Tetragonal Mg6Zn2N from first principles

This crystal was derived from Ni6Zn2N (P4/mmm; itself a constructed crystal) by replacing Ni by Mg.

How was it computed?
r2SCAN: meta-GGA DFT, gave the structure
HSE06: hybrid DFT, relaxed for itself
PBEsol: plane-wave DFT, relaxed for itself

Computing times, on virtual CPUs of a shared AMD EPYC server
Method | k-points | One run
r2SCAN | 7×7×4 | 34 s on 1 CPU
PBEsol | 7×7×4 | 20 s on 1 CPU
r2SCAN (second run) | 7×7×4 | 24 s on 1 CPU
HSE06 | 7×7×4 | 45 s on 4 CPUs
One run is the wall time to compute the 9-atom cell from scratch, at fixed geometry with those k-points, plus any analysis of its bands, orbitals and charges, which differs between methods.

HSE06 tends to make a metal's bands too wide and its moments too large, so a GGA is often nearer to measurement. The density of states is a broadened average over interpolated bands, and can be 20% or more from the value at the Fermi level itself.

What does the calculation predict?
Formation energy (eV/atom): r2SCAN gives −0.246, HSE06 gives −0.195, PBEsol gives −0.220
Volume per atom (Å³): r2SCAN gives 17.28, HSE06 gives 17.63, PBEsol gives 17.24
Bulk modulus (GPa): PBEsol gives 58
Density of states at E_F (states/eV per atom): r2SCAN gives 0.27, HSE06 gives 0.24, PBEsol gives 0.29
Shear modulus (GPa): PBEsol gives 41

It has no band gap in r2SCAN, and the states at the Fermi level are mainly Mg p, Zn p and Mg s. It has none in HSE06 either. The machine-learned potential SevenNet-0 disagrees on the shear modulus, giving 15 GPa.

What is known of its stability?
At 0 K, the machine-learned potential SevenNet-0 finds it unstable, with imaginary vibration in a supercell of 36 atoms (down to 80i cm⁻¹).

Where are the atoms?
The crystal is tetragonal (P4/mmm). Its primitive cell in JSON:
{"lattice_angstrom": [[4.2543, 0.0, 0.0], [0.0, 4.2543, 0.0], [0.0, 0.0, 8.5907]], "species": ["N", "Mg", "Mg", "Mg", "Mg", "Mg", "Mg", "Zn", "Zn"], "fractional": [[0.0, 0.0, 0.0], [0.0, 0.5, 0.5], [0.5, 0.0, 0.5], [0.0, 0.5, 0.0], [0.5, 0.0, 0.0], [0.0, 0.0, 0.2437], [0.0, 0.0, 0.7563], [0.5, 0.5, 0.2676], [0.5, 0.5, 0.7324]]}